Relaxed surfaces of Co2Al2Si (P-3m1)

Miller indices refer to the conventional cell with roughly a = 3.9 Å, c = 4.9 Å. A slab's termination, or an adsorbate's site, needn't be the most stable one. Unless it was free, the lattice is the bulk crystal's, which may come from another functional.

A (0001) slab (4 Al, 4 Co and 2 Si atoms), relaxed in r2SCAN:
10
Lattice="3.8603 0 0 -1.9302 3.3431 0 0 0 22.4171" pbc="T T F"
Al 0 2.229 7.046
Co 1.93 1.114 8.071
Si 0 0 8.716
Co 0 2.229 9.458
Al 1.93 1.114 10.488
Al 0 2.229 11.929
Co 1.93 1.114 12.959
Si 0 0 13.702
Co 0 2.229 14.346
Al 1.93 1.114 15.371

A (0001) slab with O added as an adsorbate (12 Al, 12 Co, 1 O and 6 Si atoms), relaxed in r2SCAN with the first 18 atoms held:
31
Lattice="0 6.6863 0 -5.7905 3.3431 0 0 0 22.4171" pbc="T T F"
Al -3.86 2.229 5.796
Al 0 2.229 5.796
Al -1.93 5.572 5.796
Co -1.93 1.114 6.821
Co -3.86 4.458 6.821
Co 0 4.458 6.821
Si 0 0 7.466
Si -1.93 3.343 7.466
Si -3.86 6.686 7.466
Co -3.86 2.229 8.208
Co 0 2.229 8.208
Co -1.93 5.572 8.208
Al -1.93 1.114 9.238
Al -3.86 4.458 9.238
Al 0 4.458 9.238
Al -3.86 2.229 10.679
Al 0 2.229 10.679
Al -1.93 5.572 10.679
Co 0 4.458 11.671
Co -1.908 1.117 11.786
Co -3.883 4.46 11.786
Si 0 6.635 12.161
Si -1.946 3.353 12.361
Si -3.844 6.696 12.361
Co 0 2.452 13.088
Co -1.999 5.526 13.135
Co -3.791 8.87 13.135
Al 0 4.784 14.104
Al -4.161 4.256 14.216
Al -1.629 7.6 14.216
O 0 1.441 14.816

A (0001) slab (12 Al, 12 Co and 6 Si atoms), relaxed in r2SCAN with the first 18 atoms held:
30
Lattice="0 6.6863 0 -5.7905 3.3431 0 0 0 22.4171" pbc="T T F"
Al -3.86 2.229 5.796
Al 0 2.229 5.796
Al -1.93 5.572 5.796
Co -1.93 1.114 6.821
Co -3.86 4.458 6.821
Co 0 4.458 6.821
Si 0 0 7.466
Si -1.93 3.343 7.466
Si -3.86 6.686 7.466
Co -3.86 2.229 8.208
Co 0 2.229 8.208
Co -1.93 5.572 8.208
Al -1.93 1.114 9.238
Al -3.86 4.458 9.238
Al 0 4.458 9.238
Al -3.86 2.229 10.679
Al 0 2.229 10.679
Al -1.93 5.572 10.679
Co -1.93 1.116 11.707
Co -3.86 4.459 11.707
Co 0 4.459 11.706
Si 0 0.001 12.442
Si -1.93 3.344 12.461
Si -3.861 6.687 12.461
Co -3.861 2.23 13.093
Co 0 2.23 13.095
Co -1.93 5.573 13.093
Al -1.929 1.113 14.117
Al -3.862 4.457 14.117
Al 0 4.462 14.117

A (0001) slab (12 Al, 12 Co and 6 Si atoms), relaxed in HSE06+D4 with the first 18 atoms held:
30
Lattice="0 6.6863 0 -5.7905 3.3431 0 0 0 22.4171" pbc="T T F"
Al -3.86 2.229 5.796
Al 0 2.229 5.796
Al -1.93 5.572 5.796
Co -1.93 1.114 6.821
Co -3.86 4.458 6.821
Co 0 4.458 6.821
Si 0 0 7.466
Si -1.93 3.343 7.466
Si -3.86 6.686 7.466
Co -3.86 2.229 8.208
Co 0 2.229 8.208
Co -1.93 5.572 8.208
Al -1.93 1.114 9.238
Al -3.86 4.458 9.238
Al 0 4.458 9.238
Al -3.86 2.229 10.679
Al 0 2.229 10.679
Al -1.93 5.572 10.679
Co -1.93 1.114 11.667
Co -3.86 4.458 11.667
Co 0 4.458 11.667
Si 0 0 12.385
Si -1.93 3.343 12.385
Si -3.86 6.686 12.385
Co -3.86 2.229 13.028
Co 0 2.229 13.028
Co -1.93 5.572 13.028
Al -1.93 1.114 14.036
Al -3.86 4.458 14.036
Al 0 4.458 14.036
